Relaxed crystal structures

HgZnS2 (P3m1), relaxed in HSE06:
{"group": "P3m1", "cell": {"a": 3.995, "c": 6.61}, "sites": [["Hg", "1a", 0, 0, 0], ["Zn", "1b", "1/3", "2/3", 0.4891], ["S", "1a", 0, 0, 0.3825], ["S", "1b", "1/3", "2/3", 0.843]]}
